Relaxed structures: FePd2Cu

Superlattices of FePd2Cu and FePd2Ag were built with (001) interfaces. Each has n planes of Cu and then n of Ag, and n was varied. Each stands free: its atoms and lattice relaxed, so the two kinds of layer share one in-plane lattice. The two pure crystals are given unstrained, in the same structure.

FePd2Cu (P4/mmm), spin-polarized, relaxed in PBEsol (VASP):
{"group": "P4/mmm", "cell": {"a": 2.72, "c": 7.092}, "sites": [["Cu", "1b", 0, 0, 0.5], ["Fe", "1a", 0, 0, 0], ["Pd", "2h", 0.5, 0.5, 0.2487]]}

Fe2Pd4CuAg (P4/mmm), 2 + 2 superlattice, spin-polarized, relaxed in PBEsol (VASP):
{"group": "P4/mmm", "cell": {"a": 2.751, "c": 29.065}, "sites": [["Ag", "2g", 0, 0, 0.1302], ["Cu", "2g", 0, 0, 0.3802], ["Fe", "1a", 0, 0, 0], ["Fe", "1b", 0, 0, 0.5], ["Fe", "2g", 0, 0, 0.2604], ["Pd", "2h", 0.5, 0.5, 0.0592], ["Pd", "2h", 0.5, 0.5, 0.2013], ["Pd", "2h", 0.5, 0.5, 0.3201], ["Pd", "2h", 0.5, 0.5, 0.4403]]}
